Relaxed point defects in BeCdGe2P4 (I-42m)

Each is one defect in a periodic cell, named by the atoms that it adds and removes. Nearby atoms may have rearranged, and its site needn't be the most stable one. Unless it was free, the lattice is the bulk crystal's, which may come from another functional.

One interstitial Ge atom (Be6Cd6Ge13P24, charge +3, atomic moments summing to 0.5 μB), relaxed in r2SCAN:
49
Lattice="2.7019 -8.1057 -5.4112 2.7019 8.1057 -5.4112 8.1057 -2.7019 5.4112" pbc="T T T"
Ge 5.645 -2.714 -8.039
P 3.923 -3.958 -6.785
P 6.975 -1.441 -6.658
P 3.991 1.603 -6.656
Be 2.697 -2.712 -5.359
Be 8.13 -2.705 -5.375
Cd 5.407 0.008 -5.381
Be 2.724 2.749 -5.37
Be 8.066 2.71 -5.417
Cd 5.4 -5.546 -5.321
P 6.811 -3.871 -4.128
P 3.913 -1.495 -4.091
P 9.314 -1.453 -4.076
P 6.892 1.513 -4.07
P 3.982 3.935 -4.089
P 3.809 -6.979 -4.042
P 12.346 -3.875 -3.916
Ge 10.8 -5.417 -2.952
Ge 5.403 -8.106 -2.71
Ge 2.719 -5.354 -2.7
Ge 7.861 -5.375 -2.691
Ge 5.377 -2.674 -2.717
Ge 2.712 -0.039 -2.728
Ge 8.107 0.029 -2.736
Ge 5.406 2.694 -2.722
Ge 10.824 -2.446 -2.622
P 9.588 -4.163 -1.379
P 1.231 -1.237 -1.359
P 6.636 -1.199 -1.379
P 4.174 1.215 -1.374
P 9.668 1.166 -1.366
P 6.556 4.246 -1.363
P 9.526 -9.699 -1.302
P 6.537 -6.637 -1.289
P 4.216 -4.174 -1.346
Cd 8.11 2.702 -0.343
Be 5.4 0.002 -0.128
Cd 8.108 -8.099 -0.03
Cd 2.761 -2.661 -0.014
Cd 8.022 -2.648 0.063
P 9.586 -6.629 1.312
P 6.602 -4.229 1.322
P 9.656 -1.254 1.301
P 4.243 -1.14 1.327
P 6.571 1.169 1.446
Ge 8.13 -5.404 2.674
Ge 5.38 -2.723 2.655
Ge 8.121 -0.253 2.735
Be 8.1 -2.771 5.316

One interstitial Ge atom (Be6Cd6Ge13P24, charge +1, atomic moments summing to 0.5 μB), loosely relaxed in r2SCAN:
49
Lattice="2.7019 -8.1057 -5.4112 2.7019 8.1057 -5.4112 8.1057 -2.7019 5.4112" pbc="T T T"
Ge 5.61 -2.75 -8.074
P 3.924 -3.99 -6.743
P 6.955 -1.451 -6.703
P 3.98 1.583 -6.696
Be 2.697 -2.707 -5.365
Be 8.133 -2.67 -5.398
Cd 5.402 0.001 -5.398
Be 2.723 2.713 -5.386
Be 8.077 2.707 -5.426
Cd 5.454 -5.488 -5.335
P 3.864 -6.932 -4.071
P 6.805 -3.787 -4.124
P 3.912 -1.491 -4.079
P 9.309 -1.414 -4.1
P 6.893 1.51 -4.081
P 3.978 3.875 -4.083
P 12.32 -3.917 -3.953
Ge 10.775 -5.437 -2.88
Ge 7.868 -5.328 -2.752
Ge 5.405 -8.097 -2.715
Ge 2.733 -5.362 -2.704
Ge 5.377 -2.645 -2.716
Ge 10.804 -2.473 -2.674
Ge 2.725 -0.051 -2.713
Ge 8.101 0.03 -2.747
Ge 5.408 2.669 -2.722
Ge 8.073 5.372 -2.739
P 6.628 -1.175 -1.355
P 9.645 1.159 -1.36
P 6.553 4.219 -1.356
P 9.546 -9.706 -1.307
P 6.559 -6.607 -1.325
P 4.225 -4.165 -1.347
P 9.556 -4.139 -1.347
P 1.219 -1.233 -1.336
P 4.192 1.197 -1.344
Cd 8.102 2.69 -0.268
Cd 8.129 -8.075 -0.058
Be 5.401 -0.001 -0.064
Cd 2.73 -2.695 0.002
Cd 8.027 -2.64 0.056
P 9.597 -6.616 1.326
P 6.601 -4.224 1.327
P 9.686 -1.293 1.323
P 4.218 -1.173 1.32
P 6.577 1.192 1.452
Ge 8.117 -5.41 2.692
Ge 8.134 -0.259 2.695
Be 8.112 -2.748 5.365

P in place of one Be atom (Be5Cd6Ge12P25, charge +3), relaxed in r2SCAN:
48
Lattice="2.7019 -8.1057 -5.4112 2.7019 8.1057 -5.4112 8.1057 -2.7019 5.4112" pbc="T T T"
Ge 5.491 -2.729 -8.109
Ge 8.162 -0.058 -8.076
Ge 5.324 2.754 -8.093
P 3.923 -3.847 -6.75
P 6.893 -1.486 -6.724
P 3.915 1.487 -6.735
Cd 5.431 -5.366 -5.488
Be 8.088 -2.722 -5.418
Cd 5.387 -0.007 -5.383
Be 8.077 2.68 -5.438
Cd 10.757 0.033 -5.336
Cd 5.45 5.36 -5.335
P 3.958 -6.85 -4.064
P 6.873 -3.914 -4.082
P 12.249 -3.943 -4.083
P 9.269 -1.495 -4.087
P 6.887 1.493 -4.084
P 3.916 3.876 -4.079
P 3.885 -1.497 -4.048
Ge 8.102 -5.392 -2.724
Ge 5.403 -2.695 -2.704
Ge 10.744 -2.626 -2.684
Ge 8.066 -0.01 -2.718
Ge 2.759 0.079 -2.729
Ge 5.418 2.689 -2.71
Ge 10.716 2.663 -2.726
Ge 8.067 5.32 -2.73
P 4.186 -4.205 -1.355
P 9.602 -4.193 -1.356
P 9.562 -9.552 -1.339
P 6.617 -6.605 -1.344
P 1.256 -1.241 -1.332
P 6.611 -1.219 -1.328
P 4.225 1.211 -1.312
P 9.584 1.167 -1.343
P 6.591 4.186 -1.321
Cd 8.073 2.65 -0.067
Be 10.799 -5.367 -0.015
Cd 8.109 -2.703 -0.016
Be 5.432 -0.011 -0.011
Be 10.807 -0.002 -0.019
P 9.579 -6.554 1.331
P 6.607 -4.201 1.306
P 4.24 -1.211 1.348
P 9.597 -1.207 1.316
P 6.617 1.196 1.356
Ge 8.189 0.061 2.673
P 8.107 -2.7 5.4

P in place of one Be atom (Be5Cd6Ge12P25, charge +1), loosely relaxed in r2SCAN:
48
Lattice="2.7019 -8.1057 -5.4112 2.7019 8.1057 -5.4112 8.1057 -2.7019 5.4112" pbc="T T T"
Ge 8.062 -0.12 -8.129
Ge 5.307 2.683 -8.129
Ge 5.414 -2.823 -7.927
P 6.916 -1.538 -6.665
P 3.901 1.492 -6.691
P 3.858 -4.011 -6.647
Be 8.076 2.677 -5.463
Cd 5.45 -5.46 -5.437
Be 8.137 -2.718 -5.365
Cd 5.426 0.004 -5.396
Cd 10.765 -0.015 -5.395
Be 2.739 2.756 -5.42
Cd 5.383 5.399 -5.382
P 3.884 -6.923 -4.137
P 6.872 -3.919 -4.081
P 3.917 -1.522 -4.113
P 6.918 1.495 -4.071
P 9.34 -1.528 -4.015
P 3.918 3.918 -4.01
P 12.357 -3.97 -3.793
Ge 2.787 0.084 -2.81
Ge 8.065 -5.42 -2.723
Ge 5.389 -2.704 -2.722
Ge 8.118 0.004 -2.694
Ge 5.466 2.727 -2.701
Ge 10.739 2.71 -2.725
Ge 10.762 -2.74 -2.581
P 9.623 -9.442 -1.505
P 6.56 -6.659 -1.384
P 4.148 -4.215 -1.37
P 1.283 -1.129 -1.417
P 4.248 1.22 -1.372
P 9.52 -4.269 -1.276
P 6.613 -1.214 -1.341
P 9.595 1.241 -1.3
P 6.658 4.232 -1.306
Be 10.777 -5.435 0.004
Cd 8.093 -2.689 0.008
Be 5.43 0.02 -0.046
Cd 8.202 2.818 0.053
P 6.595 1.312 1.249
P 9.549 -6.595 1.341
P 6.587 -4.191 1.304
P 4.217 -1.193 1.303
P 9.612 -1.164 1.261
Ge 8.142 0.129 2.561
Ge 5.38 -2.722 2.662
P 7.998 -2.704 5.231

P in place of one Be atom (Be5Cd6Ge12P25, charge +2, atomic moments summing to 0.5 μB), loosely relaxed in r2SCAN:
48
Lattice="2.7019 -8.1057 -5.4112 2.7019 8.1057 -5.4112 8.1057 -2.7019 5.4112" pbc="T T T"
Ge 5.46 -2.768 -8.05
Ge 8.13 -0.085 -8.102
Ge 5.317 2.725 -8.109
P 3.897 -3.906 -6.711
P 6.902 -1.507 -6.711
P 3.9 1.489 -6.722
Cd 5.438 -5.393 -5.473
Be 8.103 -2.719 -5.401
Cd 5.403 -0.001 -5.4
Cd 10.766 0.02 -5.354
Be 2.71 2.718 -5.424
Be 8.081 2.679 -5.446
Cd 5.433 5.372 -5.347
P 3.935 -6.876 -4.093
P 6.874 -3.912 -4.08
P 3.904 -1.503 -4.078
P 9.288 -1.5 -4.064
P 6.898 1.493 -4.081
P 3.917 3.887 -4.055
P 12.285 -3.943 -3.986
Ge 2.771 0.072 -2.757
Ge 8.089 -5.402 -2.724
Ge 5.393 -2.699 -2.713
Ge 10.736 -2.663 -2.65
Ge 8.082 -0.002 -2.711
Ge 5.433 2.698 -2.71
Ge 10.727 2.68 -2.721
Ge 8.077 5.339 -2.729
P 9.596 -9.516 -1.388
P 6.598 -6.628 -1.359
P 4.172 -4.212 -1.36
P 1.271 -1.199 -1.355
P 9.568 -4.219 -1.321
P 6.609 -1.217 -1.336
P 4.231 1.214 -1.333
P 9.585 1.192 -1.325
P 6.609 4.199 -1.318
Be 10.792 -5.39 -0.007
Cd 8.1 -2.694 -0.001
Be 5.431 0.001 -0.026
Cd 8.118 2.714 -0.029
P 9.574 -6.567 1.34
P 6.601 -4.2 1.313
P 4.241 -1.206 1.335
P 9.603 -1.191 1.307
P 6.608 1.243 1.311
Ge 8.165 0.087 2.637
P 8.073 -2.708 5.343

P in place of one Cd atom (Be6Cd5Ge12P25, charge +3), relaxed in r2SCAN:
48
Lattice="2.7019 -8.1057 -5.4112 2.7019 8.1057 -5.4112 8.1057 -2.7019 5.4112" pbc="T T T"
Ge 5.306 -2.699 -8.103
P 3.893 -3.957 -6.757
P 6.792 -1.37 -6.593
P 4.042 1.401 -6.603
Cd 5.416 -5.387 -5.411
P 5.416 0.007 -5.396
Cd 5.383 5.409 -5.404
Be 8.112 -2.672 -5.331
Be 2.697 2.658 -5.333
P 4.019 -1.39 -4.221
P 6.804 1.413 -4.215
P 3.927 -6.899 -4.081
P 6.926 -3.922 -4.078
P 12.305 -3.912 -4.104
P 9.42 -1.482 -4.051
P 3.872 3.959 -4.049
Ge 5.423 -8.023 -2.688
Ge 2.806 -5.383 -2.712
Ge 8.132 -5.425 -2.728
Ge 10.83 -2.786 -2.686
Ge 5.504 -2.677 -2.731
Ge 8.133 -0.076 -2.704
Ge 2.68 0.073 -2.737
Ge 5.311 2.715 -2.703
Ge 8.08 5.403 -2.695
P 4.209 -4.11 -1.366
P 1.247 -1.209 -1.373
P 9.638 1.16 -1.362
P 6.564 4.208 -1.352
P 9.588 -9.621 -1.331
P 6.656 -6.597 -1.321
P 9.576 -4.213 -1.324
P 6.615 -1.203 -1.312
P 4.177 1.198 -1.339
Be 5.377 -5.412 -0.123
Be 10.852 -5.395 -0.092
Cd 8.185 -8.056 0.004
Cd 8.026 -2.794 0.025
Be 0.028 0.001 -0.04
Be 5.362 -0.011 0.008
Cd 8.094 2.677 -0.022
P 9.521 -1.235 1.305
P 6.602 1.19 1.313
P 9.676 -6.563 1.375
P 6.51 -4.292 1.378
P 4.141 -1.216 1.371
Ge 8.117 -5.403 2.704
Ge 8.059 -0.024 2.692

Be in place of one P atom (Be7Cd6Ge12P23, charge +1), relaxed in r2SCAN:
48
Lattice="2.7019 -8.1057 -5.4112 2.7019 8.1057 -5.4112 8.1057 -2.7019 5.4112" pbc="T T T"
Be 6.044 0.651 -8.938
Ge 5.494 -2.715 -8.025
P 3.87 -3.905 -6.73
P 6.968 -1.512 -6.671
P 3.929 1.557 -6.696
Cd 5.447 -5.348 -5.474
Cd 5.411 -0.008 -5.4
Cd 10.761 -0.017 -5.403
Be 2.722 2.744 -5.377
Be 8.111 -2.745 -5.344
P 3.916 -1.511 -4.083
P 6.886 1.501 -4.058
P 6.868 -3.936 -4.017
P 9.3 -1.49 -4.024
P 3.945 3.924 -4.024
P 12.596 -3.611 -3.917
Ge 5.365 -8.146 -2.801
Ge 2.668 -5.422 -2.835
Ge 2.721 0.002 -2.754
Ge 8.091 -5.425 -2.671
Ge 5.375 -2.707 -2.665
Ge 8.091 0.021 -2.673
Ge 5.424 2.701 -2.656
Ge 10.787 -2.618 -2.616
P 9.531 -9.555 -1.427
P 6.582 -6.671 -1.368
P 4.139 -4.233 -1.374
P 1.259 -1.273 -1.412
P 9.602 -4.197 -1.328
P 6.615 -1.205 -1.314
P 4.178 1.171 -1.303
P 9.629 1.239 -1.315
P 6.651 4.23 -1.303
Be 10.53 5.126 -0.466
Be 5.381 -5.425 -0.052
Be 10.781 -5.395 0.004
Cd 2.735 -2.72 0.008
Cd 8.106 -2.701 0.007
Be 5.448 0.021 0.001
Cd 8.236 2.826 0.022
P 9.559 -6.606 1.279
P 6.594 -4.21 1.296
P 4.219 -1.192 1.293
P 9.613 -1.196 1.318
P 6.675 1.292 1.312
Ge 8.092 -5.427 2.635
Ge 5.374 -2.704 2.626
Ge 8.123 0.017 2.654

Be in place of one P atom (Be7Cd6Ge12P23, charge +3), loosely relaxed in r2SCAN:
48
Lattice="2.7019 -8.1057 -5.4112 2.7019 8.1057 -5.4112 8.1057 -2.7019 5.4112" pbc="T T T"
Ge 5.451 -2.792 -8.148
Be 5.637 0.212 -7.935
P 6.898 -1.418 -6.869
P 4.023 1.479 -6.886
P 3.897 -3.923 -6.756
Cd 5.419 -5.395 -5.444
Be 8.064 -2.672 -5.38
Cd 10.797 -0.032 -5.44
Be 2.785 2.698 -5.399
Cd 5.435 0.002 -5.261
P 6.853 -3.909 -4.062
P 3.907 -1.515 -4.088
P 9.27 -1.444 -4.089
P 3.996 3.882 -4.085
P 12.535 -3.688 -3.971
P 6.931 1.539 -4.047
Ge 5.461 -7.996 -2.826
Ge 2.759 -5.266 -2.793
Ge 10.728 -2.665 -2.75
Ge 2.729 0.021 -2.762
Ge 8.135 -5.37 -2.728
Ge 5.423 -2.652 -2.691
Ge 8.119 0.039 -2.679
Ge 5.436 2.711 -2.657
P 9.569 -9.544 -1.453
P 6.624 -6.579 -1.374
P 4.224 -4.193 -1.357
P 9.613 -4.169 -1.353
P 1.276 -1.259 -1.434
P 6.642 -1.175 -1.325
P 4.189 1.184 -1.319
P 9.692 1.206 -1.337
P 6.611 4.285 -1.322
Be 10.588 5.174 -0.421
Be 10.821 -5.379 -0.059
Cd 8.191 2.779 -0.067
Be 5.431 -5.386 -0.001
Cd 2.715 -2.679 0.008
Cd 8.121 -2.681 -0.012
Be 5.467 0.051 -0.025
P 9.595 -6.593 1.225
P 4.227 -1.151 1.245
P 6.628 -4.171 1.302
P 9.64 -1.2 1.288
P 6.682 1.295 1.293
Ge 8.116 -5.41 2.639
Ge 5.383 -2.68 2.638
Ge 8.144 0.023 2.616

Be in place of one P atom (Be7Cd6Ge12P23, charge -1), relaxed in r2SCAN:
48
Lattice="2.7019 -8.1057 -5.4112 2.7019 8.1057 -5.4112 8.1057 -2.7019 5.4112" pbc="T T T"
Be 6.197 0.785 -9.196
Ge 5.388 2.59 -8.151
Ge 8.014 -0.014 -8.147
Ge 5.499 -2.678 -8
P 3.937 -3.938 -6.718
P 6.984 -1.537 -6.622
P 3.875 1.565 -6.622
Cd 10.761 -0.063 -5.382
Cd 5.414 -0.007 -5.413
Cd 4.888 -5.918 -5.321
Be 8.056 -2.843 -5.333
Be 2.686 2.773 -5.349
P 6.708 -4.126 -4.155
P 3.909 -1.532 -4.118
P 6.89 1.506 -4.061
P 9.271 -1.551 -4.009
P 3.949 3.962 -4.025
P 12.678 -3.53 -3.912
Ge 2.753 0.003 -2.77
Ge 8.057 -5.441 -2.73
Ge 5.372 -2.773 -2.732
Ge 8.094 0.02 -2.675
Ge 5.424 2.72 -2.656
Ge 10.833 -2.622 -2.605
P 9.562 -9.543 -1.442
P 9.593 -4.22 -1.361
P 1.257 -1.232 -1.445
P 6.594 -1.226 -1.358
P 6.605 -6.67 -1.334
P 4.138 -4.22 -1.339
P 4.146 1.241 -1.312
P 9.615 1.268 -1.311
P 6.672 4.226 -1.307
Be 10.768 -5.453 -0.021
Be 5.396 -5.414 -0.047
Cd 2.732 -2.657 0.003
Cd 8.114 -2.698 -0.019
Be 5.425 0.037 -0.042
Cd 8.341 2.949 0.079
P 9.575 -6.666 1.328
P 6.6 -4.205 1.294
P 9.592 -1.18 1.322
P 4.212 -1.149 1.33
P 6.696 1.325 1.25
Ge 8.115 -5.416 2.637
Ge 5.39 -2.679 2.63
Ge 8.104 0.069 2.654
Be 8.264 -2.533 5.042

Be in place of one P atom (Be7Cd6Ge12P23, charge +2, atomic moments summing to 0.6 μB), relaxed in r2SCAN:
48
Lattice="2.7019 -8.1057 -5.4112 2.7019 8.1057 -5.4112 8.1057 -2.7019 5.4112" pbc="T T T"
Be 6.016 0.624 -8.901
Ge 5.496 -2.726 -8.039
P 3.873 -3.9 -6.739
P 6.973 -1.514 -6.691
P 3.926 1.556 -6.712
Cd 5.444 -5.354 -5.476
Cd 5.408 -0.01 -5.398
Cd 10.758 -0.02 -5.404
Be 2.719 2.744 -5.362
Be 8.084 2.685 -5.411
Be 8.111 -2.743 -5.327
P 3.913 -1.51 -4.084
P 6.881 1.492 -4.054
P 6.859 -3.939 -4.021
P 9.292 -1.482 -4.033
P 3.954 3.914 -4.034
P 12.585 -3.626 -3.92
Ge 5.387 -8.141 -2.782
Ge 2.669 -5.401 -2.815
Ge 2.719 0.005 -2.756
Ge 8.103 -5.412 -2.684
Ge 5.381 -2.694 -2.675
Ge 8.091 0.02 -2.674
Ge 5.422 2.696 -2.657
Ge 10.778 -2.617 -2.631
P 9.532 -9.551 -1.429
P 6.57 -6.64 -1.374
P 4.165 -4.247 -1.381
P 1.264 -1.278 -1.418
P 9.608 -4.193 -1.335
P 6.611 -1.2 -1.318
P 4.181 1.165 -1.308
P 9.633 1.23 -1.322
P 6.636 4.235 -1.309
Be 10.527 5.118 -0.46
Be 10.787 -5.391 0.006
Cd 2.732 -2.72 0.014
Cd 8.107 -2.697 0.004
Be 5.453 0.027 0.01
Cd 8.23 2.823 0.016
P 9.559 -6.607 1.27
P 6.604 -4.201 1.306
P 4.221 -1.193 1.285
P 9.61 -1.2 1.316
P 6.676 1.293 1.313
Ge 8.095 -5.429 2.641
Ge 5.374 -2.705 2.636
Ge 8.128 0.018 2.65

Be in place of one Ge atom (Be7Cd6Ge11P24, charge -2), relaxed in r2SCAN:
48
Lattice="2.7019 -8.1057 -5.4112 2.7019 8.1057 -5.4112 8.1057 -2.7019 5.4112" pbc="T T T"
Ge 5.401 -2.698 -8.116
P 3.975 1.592 -6.83
P 3.914 -3.906 -6.719
P 6.892 -1.485 -6.742
Cd 5.346 0.042 -5.46
Be 2.748 -8.1 -5.389
Be 8.097 -2.699 -5.418
Cd 5.354 -5.455 -5.35
P 6.883 -3.908 -4.082
P 12.292 -3.904 -4.078
P 3.921 -1.491 -4.077
P 9.321 -1.491 -4.078
P 6.892 1.499 -4.104
P 3.903 3.906 -4.086
P 3.822 -6.85 -3.987
Ge 5.356 -8.061 -2.745
Be 2.702 -5.402 -2.726
Ge 8.1 -5.393 -2.698
Ge 5.358 -2.752 -2.668
Ge 10.85 -2.644 -2.662
Ge 2.699 -0.016 -2.705
Ge 8.101 0.002 -2.72
Ge 5.403 2.701 -2.72
P 4.138 -4.294 -1.424
P 9.602 -9.607 -1.308
P 6.627 -6.625 -1.327
P 9.611 -4.185 -1.339
P 1.217 -1.222 -1.319
P 6.607 -1.213 -1.342
P 4.185 1.217 -1.329
P 9.596 1.208 -1.338
P 6.612 4.198 -1.331
Be 5.391 -5.373 -0.053
Be 10.766 -5.417 0.027
Cd 2.754 -2.761 -0.05
Cd 8.097 -2.71 0.003
Be 5.396 -0.012 -0.01
Be 10.82 -0.039 -0.047
Cd 8.107 2.694 0.007
Cd 8.155 -8.055 0.056
P 6.613 -4.215 1.342
P 4.172 -1.211 1.334
P 9.595 -1.205 1.337
P 6.606 1.199 1.348
P 9.685 -6.657 1.419
Ge 8.16 -5.437 2.669
Ge 5.413 -2.698 2.7
Ge 8.11 -0.002 2.727

Be in place of one Ge atom (Be7Cd6Ge11P24, charge -1, atomic moments summing to 0.6 μB), relaxed in r2SCAN:
48
Lattice="2.7019 -8.1057 -5.4112 2.7019 8.1057 -5.4112 8.1057 -2.7019 5.4112" pbc="T T T"
Be 5.448 0.002 -10.772
Ge 5.401 -2.7 -8.115
P 3.968 1.601 -6.849
P 3.911 -3.906 -6.722
P 6.892 -1.484 -6.748
Cd 5.358 -5.454 -5.356
Be 8.097 -2.696 -5.404
Cd 5.344 0.048 -5.45
Be 2.718 2.655 -5.428
P 6.881 -3.909 -4.087
P 12.29 -3.911 -4.075
P 3.916 -1.492 -4.081
P 9.325 -1.486 -4.089
P 6.884 1.495 -4.09
P 3.906 3.901 -4.084
P 3.828 -6.846 -3.992
Ge 5.352 -8.067 -2.75
Be 2.698 -5.405 -2.733
Ge 8.109 -5.385 -2.709
Ge 5.369 -2.737 -2.681
Ge 10.845 -2.645 -2.673
Ge 2.706 -0.013 -2.706
Ge 8.104 -0.007 -2.721
Ge 5.398 2.701 -2.71
P 4.151 -4.312 -1.448
P 9.606 -9.614 -1.314
P 6.599 -6.595 -1.342
P 9.616 -4.184 -1.344
P 1.214 -1.222 -1.326
P 6.608 -1.212 -1.341
P 4.189 1.211 -1.326
P 9.608 1.194 -1.346
P 6.608 4.203 -1.334
Cd 8.147 -8.045 0.048
Be 5.381 -5.365 0
Be 10.768 -5.415 0.029
Cd 2.754 -2.765 -0.036
Cd 8.102 -2.711 0.003
Be 5.399 -0.013 0.001
Cd 8.11 2.691 0.006
P 4.174 -1.217 1.328
P 9.592 -1.212 1.341
P 6.608 1.198 1.346
P 9.68 -6.657 1.407
P 6.619 -4.206 1.351
Ge 8.16 -5.441 2.666
Ge 5.411 -2.698 2.703
Ge 8.112 0.001 2.723

Cd in place of one P atom (Be6Cd7Ge12P23, charge +1), loosely relaxed in r2SCAN:
48
Lattice="2.7019 -8.1057 -5.4112 2.7019 8.1057 -5.4112 8.1057 -2.7019 5.4112" pbc="T T T"
Ge 5.479 -2.723 -8.046
P 3.874 -3.901 -6.72
P 6.973 -1.512 -6.693
P 3.945 1.576 -6.733
Cd 5.436 -5.353 -5.438
Be 8.102 -2.754 -5.364
Cd 5.426 0.014 -5.442
Cd 10.817 -0.009 -5.352
Be 2.713 2.734 -5.403
Be 8.085 2.687 -5.445
Cd 5.429 5.424 -5.348
P 3.935 -1.477 -4.087
P 9.302 -1.491 -4.057
P 6.883 1.504 -4.066
P 6.877 -3.933 -4.008
P 12.441 -3.776 -3.99
P 3.933 3.914 -4.041
Cd 3.561 -7.261 -3.946
Ge 2.621 -5.211 -2.766
Ge 5.569 -8.211 -2.722
Ge 8.119 -5.413 -2.658
Ge 5.395 -2.674 -2.665
Ge 10.801 -2.613 -2.657
Ge 2.723 0.014 -2.744
Ge 8.105 0.023 -2.704
Ge 5.413 2.7 -2.667
P 9.533 -9.573 -1.407
P 1.26 -1.261 -1.391
P 6.642 -6.646 -1.31
P 4.168 -4.161 -1.325
P 9.618 -4.161 -1.332
P 6.642 -1.184 -1.326
P 4.18 1.177 -1.294
P 9.617 1.23 -1.333
P 6.638 4.209 -1.316
Be 10.451 5.043 -0.484
Be 10.798 -5.351 -0.004
Cd 8.107 -2.693 0.009
Be 5.466 0.019 -0.004
Cd 8.181 2.767 0.006
P 9.535 -6.5 1.285
P 6.6 -4.207 1.297
P 4.309 -1.234 1.305
P 9.615 -1.194 1.322
P 6.664 1.264 1.333
Ge 5.399 -2.741 2.641
Ge 8.065 -5.395 2.654
Ge 8.129 0.009 2.672

Cd in place of one P atom (Be6Cd7Ge12P23, charge +3), relaxed in r2SCAN:
48
Lattice="2.7019 -8.1057 -5.4112 2.7019 8.1057 -5.4112 8.1057 -2.7019 5.4112" pbc="T T T"
Ge 5.471 -2.737 -8.093
P 3.947 1.548 -6.759
P 3.891 -3.899 -6.733
P 6.952 -1.488 -6.736
Cd 5.427 -5.368 -5.44
Be 2.717 -2.655 -5.431
Be 8.107 -2.739 -5.363
Cd 5.422 0.016 -5.416
Cd 10.815 -0.046 -5.356
Be 2.709 2.736 -5.391
Be 8.091 2.693 -5.364
Cd 5.398 5.412 -5.352
P 3.929 -1.483 -4.089
P 9.279 -1.48 -4.061
P 3.942 3.892 -4.054
P 6.862 -3.929 -4.031
P 12.423 -3.797 -4.019
P 6.875 1.504 -4.049
Cd 3.529 -7.281 -3.932
Ge 2.72 0.018 -2.756
Ge 8.154 -5.372 -2.699
Ge 5.421 -2.639 -2.693
Ge 10.784 -2.63 -2.694
Ge 8.088 0.021 -2.696
Ge 5.397 2.685 -2.66
Ge 10.766 2.69 -2.748
Ge 8.087 5.354 -2.743
Ge 5.66 -8.207 -2.586
Ge 2.602 -5.129 -2.614
P 9.545 -9.562 -1.42
P 1.268 -1.277 -1.416
P 6.651 -6.572 -1.311
P 4.238 -4.165 -1.326
P 9.628 -4.156 -1.334
P 6.632 -1.182 -1.313
P 4.168 1.166 -1.29
P 9.62 1.209 -1.345
P 6.61 4.211 -1.319
Be 10.438 5.014 -0.506
Cd 8.115 -2.684 0
Be 5.457 0.032 0.001
Cd 8.162 2.745 -0.022
P 9.57 -6.54 1.268
P 6.62 -4.187 1.306
P 4.267 -1.21 1.289
P 9.615 -1.2 1.313
P 6.661 1.26 1.333
Ge 8.144 0.015 2.656

Cd in place of one P atom (Be6Cd7Ge12P23, charge -1), loosely relaxed in r2SCAN:
48
Lattice="2.7019 -8.1057 -5.4112 2.7019 8.1057 -5.4112 8.1057 -2.7019 5.4112" pbc="T T T"
Ge 8.18 -0.062 -8.068
Ge 5.471 -2.69 -8.049
P 3.902 -3.881 -6.739
P 6.972 -1.564 -6.643
P 3.879 1.562 -6.644
Cd 5.29 -5.501 -5.46
Cd 5.431 0 -5.449
Cd 5.39 5.462 -5.363
Be 8.094 -2.811 -5.344
Cd 10.829 -0.036 -5.349
Cd 3.648 -7.17 -4.083
P 6.825 -4.007 -4.06
P 3.935 -1.49 -4.091
P 6.917 1.499 -4.101
P 12.491 -3.699 -4
P 9.302 -1.521 -4.043
P 3.922 3.921 -4.039
Ge 8.103 -5.423 -2.668
Ge 2.664 -5.326 -2.666
Ge 5.397 -2.705 -2.682
Ge 2.724 0.008 -2.742
Ge 8.115 0.025 -2.707
Ge 5.435 2.692 -2.7
Ge 10.829 -2.623 -2.637
P 9.512 -9.581 -1.444
P 1.228 -1.27 -1.45
P 6.669 -6.635 -1.278
P 9.62 -4.171 -1.333
P 4.182 -4.134 -1.278
P 6.632 -1.183 -1.344
P 4.193 1.21 -1.332
P 9.615 1.242 -1.338
P 6.646 4.193 -1.332
Be 5.414 -5.4 -0.048
Be 10.792 -5.387 0.004
Cd 8.106 -2.689 0.001
Be 5.43 0.016 -0.01
Be 10.772 0.036 0.047
Cd 8.232 2.821 0.04
P 9.583 -6.589 1.327
P 6.598 -4.208 1.29
P 4.238 -1.2 1.33
P 9.584 -1.182 1.348
P 6.659 1.275 1.308
Ge 8.096 -5.417 2.616
Ge 5.375 -2.719 2.616
Ge 8.096 0.03 2.696
Be 7.964 -2.829 4.955

Cd in place of one P atom (Be6Cd7Ge12P23, charge +2, atomic moments summing to 0.6 μB), loosely relaxed in r2SCAN:
48
Lattice="2.7019 -8.1057 -5.4112 2.7019 8.1057 -5.4112 8.1057 -2.7019 5.4112" pbc="T T T"
Ge 5.475 -2.728 -8.066
P 3.882 -3.901 -6.727
P 6.961 -1.498 -6.713
P 3.944 1.562 -6.743
Cd 5.435 -5.359 -5.442
Be 8.103 -2.744 -5.368
Cd 5.422 0.015 -5.428
Cd 10.813 -0.03 -5.356
Be 2.712 2.736 -5.399
Be 8.089 2.69 -5.4
Cd 5.411 5.414 -5.349
P 3.933 -1.48 -4.087
P 9.289 -1.485 -4.06
P 6.879 1.501 -4.055
P 6.871 -3.93 -4.021
P 12.43 -3.785 -4.002
P 3.935 3.902 -4.045
Cd 3.545 -7.271 -3.938
Ge 8.092 5.362 -2.754
Ge 5.616 -8.207 -2.655
Ge 8.137 -5.391 -2.678
Ge 2.611 -5.172 -2.691
Ge 5.408 -2.659 -2.678
Ge 10.791 -2.618 -2.674
Ge 2.719 0.013 -2.75
Ge 8.101 0.023 -2.698
Ge 5.407 2.694 -2.664
P 9.539 -9.567 -1.41
P 1.263 -1.272 -1.402
P 6.647 -6.608 -1.311
P 4.203 -4.165 -1.324
P 9.624 -4.158 -1.334
P 6.637 -1.182 -1.322
P 4.174 1.171 -1.296
P 9.619 1.223 -1.337
P 6.625 4.21 -1.317
Be 10.442 5.024 -0.494
Be 10.811 -5.353 -0.013
Cd 8.111 -2.688 0.003
Be 5.463 0.026 -0.004
Cd 8.172 2.758 -0.008
P 9.55 -6.519 1.27
P 6.611 -4.194 1.306
P 4.291 -1.226 1.291
P 9.616 -1.196 1.317
P 6.663 1.263 1.333
Ge 8.066 -5.408 2.657
Ge 8.137 0.011 2.664
